Relaxed structures from a DFT study of an O vacancy near the interface of amorphous HfO2 on amorphous InGaZnO4

They can include metastable forms and reference structures, such as a clean host or a free molecule. Learned potentials proposed many of the starting structures, and made any amorphous part.

A periodic cell (Ga20Hf40In20O159Zn20, charge +2), relaxed in r2SCAN:
259
Lattice="11 0 0 0 11 0 0 0 26.3517" pbc="T T T"
O 7.812 1.062 0.082
O 5.997 8.418 0.099
In 1.681 9.342 0.217
O 4.345 5.707 0.419
O 5.151 0.094 0.466
O 3.392 8.291 0.644
Ga 0.826 4.347 0.709
In 9.476 2.174 0.879
O 10.345 5.609 0.881
Zn 5.198 2.022 0.989
O 0.178 7.97 1.121
Zn 6.943 7.505 1.546
O 7.577 9.779 1.547
O 7.141 5.439 1.665
In 4.815 9.572 1.817
In 9.652 9.551 1.846
O 0.7 10.303 1.847
In 1.848 1.056 1.9
O 0.716 2.85 1.975
O 1.811 5.367 1.986
Zn 7.211 0.58 2.122
In 3.583 6.636 2.134
O 3.63 2.166 2.214
Ga 8.956 5.511 2.221
O 8.733 7.449 2.306
O 6.545 2.406 2.401
Ga 0.615 6.776 2.473
O 9.185 3.672 2.622
O 9.181 0.893 2.668
O 5.319 7.735 2.744
Zn 6.138 4.215 2.815
O 3.171 10.454 2.813
Zn 2.928 3.81 2.854
O 1.965 7.817 3.134
O 4.507 4.935 3.476
Ga 1.598 9.616 3.547
O 5.806 10.823 3.48
O 10.433 5.932 3.642
Zn 4.201 0.94 3.713
Zn 8.105 2.473 3.827
In 0.076 3.848 3.772
O 10.263 9.277 3.919
O 1.179 0.605 4.08
O 7.672 5.895 4.519
In 9.059 7.59 4.498
In 10.124 0.368 4.556
O 1.986 3.966 4.564
In 5.783 7.037 4.643
Ga 6.742 10.295 4.946
O 3.694 6.865 5.029
O 10.142 2.61 5.146
O 6.786 3.197 5.109
O 7.191 8.556 5.057
O 8.105 0.567 5.287
O 2.009 9.416 5.425
O 3.741 1.62 5.457
In 3.621 4.828 5.504
Ga 7.276 4.756 5.927
In 1.964 0.575 6.061
Zn 5.419 2.131 6.088
Ga 2.981 8.046 6.19
O 5.662 5.585 6.342
O 9.838 7.531 6.471
O 10.871 10.761 6.458
O 5.96 10.992 6.523
Zn 0.324 8.821 6.652
Ga 10.629 2.998 6.871
O 4.65 8.494 6.96
Ga 7.711 0.938 7.098
O 0.12 4.715 7.249
O 8.355 4.887 7.438
O 1.724 7.413 7.365
O 3.269 4.449 7.508
Ga 9.835 6.03 7.472
O 0.981 1.883 7.592
Ga 4.769 10.174 7.646
O 9.194 2.136 7.742
O 6.481 2.233 7.73
Zn 5.635 6.995 7.672
O 2.977 10.602 7.735
Zn 1.731 5.585 7.998
O 8.383 10.609 8.207
In 10.367 0.409 8.427
O 0.475 9.575 8.735
O 7.144 7.285 8.842
In 7.91 3.404 8.992
Zn 2.04 2.222 9.105
Ga 4.238 4.457 9.098
O 4.561 6.449 9.212
O 10.431 6.557 9.214
Ga 2.238 9.946 9.29
Zn 5.553 1.55 9.392
In 7.975 9.015 9.354
O 5.146 10.552 9.412
O 3.909 2.629 9.511
O 6.068 4.357 9.735
Ga 0.155 8.162 9.872
O 2.405 5.323 9.985
O 7.27 1.9 10.309
O 2.064 8.295 10.32
O 2.266 0.386 10.366
O 10.115 0.815 10.444
O 9.325 3.912 10.528
In 6.41 6.244 10.527
Ga 3.276 6.906 10.458
Ga 9.781 5.67 10.744
O 9.609 8.732 10.684
O 1.353 2.728 10.879
O 7.075 9.707 11.13
Ga 5.341 10.397 11.287
In 8.339 0.464 11.405
Ga 1.673 4.406 11.549
O 8.257 6.366 11.499
Zn 0.691 0.575 11.55
In 3.341 1.909 11.575
O 5.265 1.193 11.749
O 0.261 5.624 11.813
O 4.66 6.755 11.804
Zn 6.468 2.793 11.971
O 3.483 4.005 12.04
In 9.808 3.086 12.435
In 8.772 8.439 12.649
O 4.398 9.546 12.576
O 0.478 9.934 12.593
O 8.011 2.014 12.947
Ga 4.484 5.227 12.864
O 6.176 4.444 12.962
O 10.936 1.552 13.191
Ga 1.098 8.44 13.324
O 8.539 10.471 13.254
O 2.777 0.982 13.351
O 1.218 3.927 13.443
Zn 5.503 8.21 13.355
Zn 7.771 5.681 13.503
O 2.112 6.858 13.477
O 10.475 7.544 13.537
O 7.198 7.532 13.576
O 9.487 4.625 13.814
Zn 10.449 10.787 14.032
Hf 0.317 5.694 14.084
Zn 3.474 10.333 14.18
Hf 1.578 2.159 14.436
O 4.297 5.555 14.663
Hf 7.725 0.93 14.788
O 1.971 8.959 14.904
O 5.868 2.29 15.104
O 4.725 8.271 15.148
Hf 5.672 4.246 15.393
O 7.367 5.176 15.442
Hf 3.055 7.15 15.38
O 0.906 0.379 15.604
O 9.282 10.972 15.62
O 8.705 2.423 15.764
O 3.076 2.728 15.765
O 1.689 5.618 15.811
O 10.242 6.033 15.819
O 6.387 10.841 15.766
O 0.343 2.91 15.857
O 3.825 10.678 16.063
Hf 9.142 4.382 16.152
Hf 4.651 1.38 16.522
Hf 5.705 9.172 16.726
Hf 10.304 1.339 16.756
Hf 1.168 9.709 16.818
O 7.385 8.144 16.951
O 10.692 8.254 17.14
O 2.288 7.841 17.174
O 5.429 4.346 17.314
Hf 1.831 3.448 17.382
Hf 0.536 6.408 17.427
O 10.827 4.335 17.622
O 4.913 7.431 17.762
O 8.236 4.774 17.872
O 10.513 10.627 17.929
O 5.872 1.515 18.073
Hf 8.949 8.827 18.147
O 3.474 2.377 18.245
Hf 6.646 6.228 18.165
O 1.027 1.905 18.332
O 2.313 10.295 18.273
O 9.312 2.033 18.375
O 2.057 5.212 18.527
O 5.121 9.904 18.588
O 7.94 10.485 18.637
Hf 3.488 8.53 19.016
Hf 5.209 3.285 19.175
O 8.026 7.273 19.207
Hf 9.761 3.871 19.308
O 10.528 6.151 19.286
Hf 2.528 0.882 19.636
Hf 9.567 0.482 19.705
O 5.735 5.398 19.684
O 1.6 7.836 19.703
Hf 6.259 0.264 19.795
O 9.908 8.913 19.997
O 6.812 2.595 20.193
O 4.516 1.31 20.353
Hf 1.33 5.819 20.364
O 8.533 4.866 20.485
O 0.457 0.24 20.578
O 0.4 4.045 20.641
O 2.93 9.992 20.595
O 4.21 7.644 20.651
O 9.617 2.296 20.815
O 4.127 3.867 20.782
Hf 9.204 6.763 20.889
O 8.032 0.239 21.004
Hf 0.718 9.18 21.053
O 2.224 2.044 21.317
O 5.932 9.939 21.468
Hf 4.618 5.759 21.594
O 0.103 7.031 21.746
Hf 7.544 3.592 21.777
Hf 0.343 2.276 21.875
O 7.862 7.851 21.884
O 2.495 5.96 21.972
Hf 4.112 9.259 22.249
Hf 4.085 2.369 22.307
O 6.454 5.233 22.269
Hf 7.832 9.801 22.433
O 2.018 8.716 22.588
O 10.029 9.592 22.558
O 3.972 0.261 22.826
O 8.889 5.591 22.838
O 6.121 2.465 22.879
O 5.027 7.412 23.084
O 4.093 4.316 23.197
O 8.674 2.891 23.313
O 0.563 0.838 23.439
Hf 1.478 6.982 23.445
O 0.375 3.433 23.509
Hf 7.208 6.725 23.555
O 8.464 0.113 24.047
O 7.201 8.764 24.136
O 3.214 2.15 24.282
Hf 9.639 4.436 24.369
Hf 10.354 10.439 24.378
O 3.904 9.294 24.49
O 6.07 0.316 24.555
Hf 7.25 2.012 24.594
O 0.047 6.039 24.589
O 2.901 6.358 24.698
Hf 4.076 0.267 24.854
O 5.844 5.853 24.867
O 0.56 8.645 24.877
Hf 1.156 2.081 24.994
Hf 3.947 4.357 25.163
O 8.455 6.346 25.246
Hf 4.536 7.441 25.28
O 5.517 3.071 25.727
O 8.193 3.611 25.654
Hf 7.219 10.043 25.797
O 10.748 0.817 25.919
O 10.701 3.348 25.916
Hf 10.115 7.286 25.864
O 9.255 9.259 25.922
O 2.216 3.699 26.011
O 2.338 0.411 26.109
Zn 6.794 4.841 26.22

A periodic cell (Ga20Hf40In20O159Zn20), relaxed in r2SCAN:
259
Lattice="11 0 0 0 11 0 0 0 26.3517" pbc="T T T"
O 7.825 1.061 0.071
O 6.017 8.406 0.1
In 1.702 9.33 0.22
O 4.357 5.71 0.417
O 5.163 0.087 0.455
Ga 0.839 4.346 0.713
O 3.412 8.278 0.653
In 9.483 2.173 0.889
O 10.347 5.599 0.876
Zn 5.224 2.02 0.997
O 0.199 7.963 1.115
O 7.591 9.784 1.539
Zn 6.966 7.502 1.563
O 7.154 5.426 1.698
In 4.832 9.569 1.813
O 0.721 10.302 1.838
In 1.858 1.053 1.899
In 9.67 9.566 1.851
O 0.737 2.855 1.983
O 1.829 5.376 1.971
Zn 7.241 0.583 2.123
O 3.641 2.16 2.194
Ga 8.973 5.511 2.234
In 3.623 6.615 2.174
O 8.764 7.456 2.296
O 6.589 2.402 2.384
Ga 0.642 6.778 2.471
O 9.203 3.662 2.643
O 9.228 0.861 2.66
O 5.351 7.744 2.756
O 3.184 10.458 2.798
Zn 2.935 3.791 2.868
Zn 6.191 4.196 2.921
O 1.98 7.828 3.13
O 4.504 4.899 3.459
O 5.82 10.832 3.461
O 10.452 5.93 3.631
Ga 1.613 9.622 3.562
Zn 4.21 0.939 3.707
In 0.088 3.841 3.794
Zn 8.146 2.446 3.871
O 10.31 9.281 3.908
O 1.2 0.611 4.094
O 7.691 5.943 4.521
In 9.116 7.596 4.513
In 10.165 0.349 4.599
O 1.991 4.004 4.563
In 5.818 7.133 4.697
Ga 6.777 10.344 4.929
O 6.762 3.27 5.046
O 3.718 6.868 4.954
O 7.268 8.619 5.015
O 10.16 2.609 5.174
O 8.132 0.639 5.257
O 3.755 1.67 5.418
O 2.096 9.454 5.412
In 3.647 4.842 5.511
Ga 7.276 4.799 5.921
In 2.013 0.565 6.09
Zn 5.424 2.155 6.089
Ga 3.014 8.041 6.133
O 5.671 5.643 6.322
O 5.986 0.029 6.481
O 9.879 7.506 6.473
O 10.913 10.687 6.495
O 4.71 8.515 6.845
Zn 0.371 8.773 6.805
Ga 10.636 2.993 6.922
Ga 7.754 0.956 7.108
O 0.075 4.721 7.321
O 1.769 7.375 7.29
O 8.323 4.903 7.44
O 3.294 4.476 7.503
Ga 9.795 6.055 7.545
O 0.991 1.861 7.576
Ga 4.79 10.188 7.603
O 6.504 2.255 7.695
Zn 5.573 6.994 7.721
O 9.216 2.113 7.769
O 3.05 10.72 7.782
Zn 1.722 5.561 7.998
O 8.425 10.573 8.13
In 10.418 0.33 8.467
O 0.614 9.507 8.849
O 7.089 7.359 8.866
In 7.867 3.408 8.984
Zn 2.096 2.021 9.097
Ga 4.157 4.497 9.195
O 4.532 6.423 9.239
O 10.296 6.643 9.275
O 5.454 10.491 9.318
Zn 5.568 1.562 9.397
In 7.633 9.21 9.393
Ga 2.508 9.72 9.374
O 3.919 2.617 9.46
O 6.052 4.338 9.815
O 2.354 5.463 9.94
Ga 10.949 8.277 10.058
Ga 3.11 7.308 10.231
O 7.307 1.844 10.284
O 2.321 0.303 10.368
O 10.152 0.845 10.454
O 9.224 3.924 10.486
In 6.353 6.279 10.535
Ga 9.7 5.67 10.741
O 9.367 8.939 10.681
O 1.403 2.73 10.842
O 1.389 7.856 11.128
O 6.976 9.749 11.308
Ga 5.254 10.42 11.294
In 8.385 0.449 11.443
Zn 0.726 0.501 11.549
Ga 1.717 4.449 11.454
O 8.207 6.375 11.545
In 3.316 1.941 11.568
O 5.235 1.232 11.658
O 4.698 6.842 11.825
Zn 6.499 2.825 11.921
O 3.55 4.074 11.865
O 0.072 5.237 11.878
In 9.853 3.137 12.373
O 4.327 9.566 12.59
In 8.732 8.452 12.681
O 0.428 9.957 12.671
Ga 4.47 5.288 12.809
O 8.027 2.037 12.936
O 6.15 4.43 13.014
Ga 1.117 8.309 13
O 10.95 1.594 13.184
Zn 5.464 8.181 13.295
O 8.541 10.496 13.313
O 2.806 1.004 13.359
O 10.472 7.439 13.394
O 1.399 3.943 13.477
Zn 7.756 5.699 13.52
O 2.079 6.721 13.517
O 7.187 7.561 13.663
O 9.46 4.567 13.896
Hf 0.319 5.64 14.077
Zn 10.47 10.793 14.078
Zn 3.348 10.283 14.164
Hf 1.586 2.182 14.406
O 4.269 5.519 14.635
Hf 7.737 0.938 14.784
O 1.926 8.886 14.799
O 5.879 2.275 15.095
O 4.712 8.215 15.139
Hf 5.661 4.237 15.348
Hf 3.017 7.112 15.323
O 7.346 5.195 15.485
O 0.912 0.362 15.613
O 9.277 10.972 15.659
O 8.717 2.418 15.788
O 3.102 2.694 15.78
O 10.266 6.034 15.826
O 6.379 10.851 15.779
O 0.365 2.902 15.859
O 1.711 5.55 15.882
O 3.81 10.635 16.049
Hf 9.141 4.38 16.133
Hf 4.662 1.341 16.49
Hf 5.682 9.15 16.676
Hf 10.325 1.332 16.764
Hf 1.189 9.675 16.761
O 7.385 8.154 16.936
O 2.295 7.834 17.149
O 10.698 8.25 17.133
O 5.421 4.346 17.296
Hf 1.849 3.456 17.36
Hf 0.55 6.4 17.425
O 10.831 4.325 17.625
O 4.931 7.435 17.787
O 8.246 4.756 17.886
O 10.513 10.615 17.942
O 5.868 1.515 18.064
Hf 6.65 6.214 18.129
Hf 8.951 8.832 18.122
O 1.036 1.902 18.326
O 3.473 2.376 18.259
O 2.298 10.278 18.259
O 9.32 2.025 18.386
O 2.069 5.198 18.553
O 5.112 9.911 18.563
O 7.942 10.48 18.644
Hf 3.492 8.526 18.993
Hf 5.212 3.287 19.146
O 8.037 7.263 19.181
Hf 9.754 3.872 19.296
O 10.536 6.138 19.29
Hf 2.522 0.881 19.605
Hf 9.564 0.476 19.7
O 5.745 5.399 19.669
O 1.605 7.821 19.695
Hf 6.25 0.255 19.772
O 9.909 8.887 19.995
O 6.813 2.596 20.181
O 4.518 1.298 20.351
Hf 1.331 5.803 20.364
O 8.544 4.869 20.5
O 0.451 0.236 20.58
O 0.399 4.034 20.649
O 4.21 7.644 20.646
O 2.924 9.983 20.586
O 9.607 2.294 20.827
O 4.141 3.863 20.774
Hf 9.208 6.775 20.868
O 8.024 0.236 21.004
Hf 0.729 9.17 21.032
O 2.226 2.034 21.305
O 5.93 9.926 21.46
Hf 4.628 5.755 21.576
O 0.106 7.03 21.748
Hf 7.548 3.579 21.764
Hf 0.344 2.27 21.864
O 7.858 7.847 21.877
O 2.502 5.957 21.972
Hf 4.114 9.248 22.235
Hf 4.088 2.359 22.289
O 6.461 5.227 22.262
Hf 7.833 9.799 22.427
O 2.019 8.713 22.583
O 10.026 9.587 22.556
O 3.974 0.249 22.82
O 6.122 2.457 22.872
O 8.893 5.597 22.853
O 5.033 7.403 23.08
O 4.098 4.309 23.192
O 8.667 2.894 23.322
O 0.568 0.831 23.437
Hf 1.482 6.981 23.44
O 0.369 3.422 23.509
Hf 7.214 6.718 23.551
O 8.469 0.106 24.045
O 7.206 8.759 24.133
O 3.217 2.142 24.271
Hf 9.637 4.436 24.375
Hf 10.36 10.431 24.373
O 6.077 0.314 24.546
O 3.91 9.285 24.492
Hf 7.246 2.019 24.597
O 0.052 6.037 24.591
O 2.908 6.355 24.694
Hf 4.082 0.262 24.846
O 5.853 5.841 24.866
O 0.571 8.642 24.877
Hf 1.159 2.075 24.99
Hf 3.955 4.355 25.156
O 8.457 6.35 25.256
Hf 4.545 7.433 25.288
O 5.521 3.062 25.72
O 8.191 3.618 25.663
Hf 7.228 10.04 25.793
O 10.753 0.814 25.914
O 10.707 3.342 25.922
Hf 10.121 7.283 25.871
O 9.266 9.256 25.919
O 2.22 3.698 25.998
O 2.345 0.405 26.099
Zn 6.789 4.847 26.251

A periodic cell (Ga20Hf40In20O159Zn20, charge +1, net moment 1 μB), relaxed in r2SCAN:
259
Lattice="11 0 0 0 11 0 0 0 26.3517" pbc="T T T"
O 7.854 1.04 0.067
O 6.035 8.404 0.12
In 1.705 9.319 0.24
O 4.366 5.715 0.445
O 5.145 0.108 0.49
Ga 0.876 4.343 0.724
O 3.424 8.281 0.68
In 9.511 2.179 0.864
O 10.377 5.608 0.893
Zn 5.215 2.042 1.008
O 0.189 7.978 1.129
O 7.606 9.784 1.546
Zn 6.952 7.518 1.613
O 7.168 5.447 1.681
In 4.819 9.585 1.839
In 1.887 1.036 1.917
In 9.685 9.588 1.85
O 0.749 10.294 1.881
O 0.776 2.859 2.015
O 1.822 5.378 2.01
Zn 7.252 0.623 2.054
O 3.646 2.163 2.221
Ga 8.982 5.53 2.221
In 3.61 6.623 2.185
O 8.768 7.476 2.304
O 6.597 2.46 2.385
Ga 0.63 6.79 2.481
O 9.259 0.852 2.585
O 9.209 3.68 2.638
O 5.324 7.764 2.815
Zn 2.906 3.777 2.914
Zn 6.149 4.268 2.883
O 3.2 10.43 2.925
O 1.971 7.834 3.15
O 5.839 10.895 3.389
O 4.465 4.93 3.467
O 10.43 5.963 3.649
Ga 1.595 9.605 3.632
Zn 4.234 0.963 3.735
In 0.09 3.903 3.781
Zn 8.07 2.542 3.853
O 10.288 9.34 3.96
O 1.229 0.601 4.114
In 10.151 0.476 4.508
O 7.616 6.053 4.542
In 9.063 7.642 4.494
O 1.969 4.01 4.633
In 5.716 7.271 4.802
Ga 6.818 10.444 4.845
O 7.248 8.713 5.033
O 6.721 3.362 5.066
O 3.587 6.855 5.08
O 8.128 0.772 5.196
O 10.164 2.682 5.16
O 3.725 1.807 5.387
In 3.687 4.813 5.519
O 1.858 9.309 5.579
Ga 7.239 4.899 5.923
In 1.962 0.789 6.084
Zn 5.388 2.256 6.11
O 5.948 0.17 6.325
O 5.621 5.708 6.348
Ga 2.915 7.994 6.311
O 9.921 7.59 6.449
O 10.87 10.979 6.447
Zn 0.145 9.054 6.6
O 4.672 8.56 6.787
Ga 10.553 3.101 6.906
Ga 7.713 1.071 7.059
O 10.984 4.835 7.302
O 8.305 4.986 7.426
O 3.415 4.376 7.542
Ga 4.806 10.274 7.453
O 0.986 2.065 7.624
Ga 9.716 6.198 7.593
O 6.454 2.323 7.722
O 3.061 10.851 7.656
O 9.145 2.244 7.759
Zn 5.506 7.027 7.77
O 2.046 7.226 7.795
Zn 1.719 5.211 7.907
O 8.409 10.677 8.066
In 10.352 0.512 8.422
O 7.128 7.383 8.72
O 0.504 9.635 8.7
In 7.754 3.547 8.997
O 5.589 10.511 9.078
Zn 2.103 2.197 9.159
In 7.411 9.329 9.24
Ga 2.364 9.966 9.192
Ga 4.216 4.52 9.279
O 4.411 6.615 9.338
O 10.182 6.811 9.317
Zn 5.568 1.435 9.424
O 3.99 2.615 9.581
Ga 2.648 7.143 9.643
O 6.035 4.587 9.847
O 2.32 5.254 9.9
Ga 10.793 8.499 9.993
O 2.318 0.385 10.316
O 7.287 1.903 10.282
O 10.243 1.009 10.408
O 9.2 3.983 10.456
In 6.289 6.654 10.577
O 9.224 9.252 10.645
Ga 9.677 5.723 10.748
O 1.408 8.002 10.821
O 1.435 2.705 10.954
O 6.566 8.871 11.111
In 8.526 0.584 11.366
Zn 0.795 0.639 11.561
In 3.434 1.865 11.609
Ga 1.746 4.42 11.575
O 8.2 6.424 11.572
O 5.348 1.095 11.77
O 0.073 5.244 11.849
Zn 6.551 2.807 11.948
O 3.549 4.001 11.997
Ga 5.752 10.295 12.007
O 4.939 6.751 12.15
In 9.915 3.214 12.355
In 8.544 8.396 12.515
O 0.368 9.927 12.467
O 8.129 2.053 12.906
Ga 4.579 5.167 12.88
Ga 1.121 8.295 12.879
O 7.5 10.527 12.892
O 4.466 9.53 12.974
O 10.872 1.552 13.153
O 6.22 4.282 13.166
O 2.668 0.999 13.336
O 10.434 7.491 13.251
O 2.041 6.707 13.371
O 1.253 3.935 13.546
Zn 7.76 5.692 13.63
Zn 5.512 7.986 13.581
O 9.446 4.567 13.911
O 7.334 7.567 13.901
Zn 10.559 10.693 13.978
Hf 0.236 5.72 14.074
Zn 3.293 10.326 14.228
Hf 1.475 2.166 14.455
Hf 7.404 0.947 14.639
O 4.268 5.449 14.711
O 1.884 8.854 14.696
O 5.654 2.2 15.093
Hf 2.991 7.104 15.235
O 9.047 10.88 15.167
Hf 5.671 4.184 15.422
O 4.738 8.123 15.379
O 0.733 0.295 15.51
O 7.365 5.126 15.591
O 8.43 2.321 15.734
O 1.645 5.652 15.77
O 6.139 10.789 15.779
O 2.912 2.603 15.857
O 0.109 2.758 15.903
O 10.205 5.992 15.858
O 3.379 10.684 16.128
Hf 9.191 4.252 16.158
Hf 10.009 1.127 16.519
Hf 4.545 1.222 16.572
Hf 1.323 9.696 16.736
Hf 5.853 9.003 16.812
O 7.513 7.982 16.951
O 2.401 7.824 17.112
O 10.805 8.223 17.122
O 5.429 4.271 17.365
Hf 0.598 6.376 17.414
Hf 1.78 3.318 17.493
O 10.893 4.312 17.624
O 10.475 10.576 17.761
O 8.322 4.616 17.927
O 5.095 7.388 17.968
O 5.88 1.457 18.061
Hf 9.046 8.71 18.146
Hf 6.743 6.088 18.189
O 9.357 1.947 18.261
O 3.488 2.249 18.275
O 2.228 10.228 18.38
O 2.115 5.123 18.533
O 5.098 9.914 18.54
O 7.959 10.362 18.529
O 1.04 1.954 18.664
Hf 3.551 8.476 19.034
Hf 5.229 3.196 19.177
O 8.121 7.166 19.232
Hf 9.826 3.748 19.278
O 10.592 6.119 19.299
Hf 9.687 0.386 19.616
Hf 2.568 0.817 19.702
O 5.845 5.272 19.736
O 1.677 7.753 19.695
Hf 6.32 0.229 19.758
O 9.999 8.964 19.954
O 6.853 2.491 20.186
O 4.569 1.254 20.388
Hf 1.384 5.749 20.359
O 8.634 4.747 20.518
O 0.524 0.156 20.611
O 3.004 9.909 20.63
O 9.7 2.172 20.734
O 0.418 4.016 20.705
O 4.266 7.581 20.682
O 4.155 3.812 20.797
O 8.125 0.132 20.899
Hf 9.262 6.645 20.921
Hf 0.801 9.111 21.041
O 2.269 1.981 21.388
O 5.992 9.907 21.459
Hf 4.667 5.7 21.603
O 0.159 7.006 21.742
Hf 7.539 3.54 21.752
Hf 0.375 2.221 21.864
O 7.928 7.804 21.873
O 2.539 5.906 21.983
Hf 4.122 2.317 22.331
O 6.508 5.192 22.3
Hf 4.185 9.212 22.271
Hf 7.907 9.758 22.391
O 2.08 8.667 22.61
O 10.078 9.542 22.569
O 4.027 0.213 22.85
O 6.158 2.408 22.887
O 8.95 5.598 22.854
O 5.09 7.375 23.108
O 4.148 4.274 23.22
O 8.714 2.873 23.263
Hf 1.529 6.939 23.445
O 0.607 0.805 23.453
O 0.4 3.386 23.517
Hf 7.245 6.711 23.567
O 8.504 0.107 24.01
O 7.256 8.748 24.122
O 3.253 2.108 24.307
Hf 9.694 4.404 24.345
Hf 10.393 10.413 24.369
O 3.95 9.256 24.519
O 6.106 0.29 24.585
Hf 7.304 1.968 24.575
O 0.088 6.013 24.601
O 2.948 6.327 24.704
Hf 4.109 0.231 24.881
O 5.888 5.829 24.899
O 0.598 8.625 24.89
Hf 1.196 2.058 25.003
Hf 3.998 4.344 25.185
O 8.486 6.331 25.259
Hf 4.574 7.41 25.319
O 8.248 3.576 25.628
O 5.567 3.067 25.742
Hf 7.261 10.006 25.795
O 10.777 0.809 25.918
O 10.753 3.348 25.933
Hf 10.146 7.27 25.865
O 9.289 9.251 25.915
O 2.262 3.682 26.024
O 2.363 0.38 26.13
Zn 6.859 4.81 26.238
